Relaxed structures: In0.125Ga0.875As/Al0.1875Ga0.8125As0.75Sb0.25 on GaAs(001)

Each layer is strained to the substrate's lattice, and an alloy is one quasirandom cell.

A superlattice of the two layers (Al5As42Ga39In4Sb6), relaxed in r2SCAN:
96
Lattice="7.9917 0 0 0 7.9917 0 0 0 34.9012" pbc="T T T"
In 0.015 7.977 0.625
Ga 0.05 4.043 0.674
Ga 3.971 7.871 0.737
Ga 3.947 4.1 0.77
As 6.017 4.118 2.062
As 5.926 7.872 2.146
As 1.974 4.023 2.206
As 2.055 7.973 2.237
Ga 2.01 2.005 3.621
In 5.982 2.021 3.577
Ga 6.006 5.975 3.634
Ga 1.986 5.993 3.659
As 0.079 1.995 5.105
As 3.916 2.004 5.119
As 4.001 5.982 5.05
As 7.986 5.995 5.077
Ga 0.013 3.999 6.501
Ga 3.983 4.007 6.483
Ga 0.009 7.987 6.504
Ga 3.985 7.976 6.488
As 5.989 0.002 7.904
As 2.015 4.003 7.904
As 5.977 3.991 7.885
As 2.002 7.982 7.922
Ga 2.017 2.009 9.318
Ga 5.976 2.006 9.317
Ga 2.013 5.981 9.312
Ga 5.974 5.982 9.31
As 0 2.076 10.691
As 0.008 5.915 10.669
As 3.982 5.999 10.75
As 3.997 1.987 10.77
Ga 0.011 4.009 12.164
Ga 3.992 4.003 12.164
In 0.025 7.979 12.212
Ga 3.974 7.978 12.199
As 2.007 3.987 13.602
As 5.994 4.071 13.556
As 5.894 7.901 13.664
As 2.1 0.008 13.758
In 5.979 2.019 15.134
Ga 2.022 2.051 15.112
Ga 2.036 5.94 15.077
Ga 5.962 5.958 15.097
As 0.015 5.961 16.455
As 0.108 2.02 16.61
As 3.986 5.939 16.555
As 3.895 2.039 16.657
Ga 0.094 7.931 17.889
Ga 3.899 7.961 17.943
Ga 0.015 4.05 17.988
Ga 3.985 4.016 18.079
As 1.973 7.94 19.42
Sb 6.016 7.979 19.432
As 1.968 4.038 19.451
As 6.028 4.033 19.459
Al 1.905 1.989 20.77
Al 6.124 2.106 20.931
Ga 1.992 5.994 20.907
Ga 6 5.927 21.014
As 0.077 2.01 22.375
Sb 3.959 2.004 22.353
As 0.044 5.983 22.383
As 3.952 5.974 22.381
Ga 0.104 4 23.81
Ga 0.084 7.988 23.792
Ga 3.889 4.073 23.884
Ga 3.907 7.901 23.864
As 1.978 7.981 25.339
As 1.978 4.005 25.351
Sb 6.009 4.011 25.359
Sb 6.009 7.977 25.358
Al 1.991 2.005 26.764
Ga 1.981 5.985 26.772
Ga 5.994 1.996 26.96
Ga 6.01 5.997 26.985
As 0.054 2.014 28.286
As 3.936 2.006 28.267
As 0.062 5.983 28.286
As 3.937 5.991 28.271
Ga 3.887 0.003 29.675
Ga 0.028 4.015 29.727
Ga 3.967 3.997 29.702
Ga 0.101 7.979 29.664
As 5.983 4.02 31.111
As 2.009 4 31.151
As 1.984 7.986 31.189
Sb 5.999 7.986 31.172
Al 1.933 2.019 32.565
Al 6.077 2.138 32.635
Ga 2.013 5.97 32.597
Ga 5.962 5.889 32.691
As 0.028 5.891 34.003
As 0.029 2.13 34.062
As 3.95 5.966 34.113
Sb 3.984 2.008 34.166
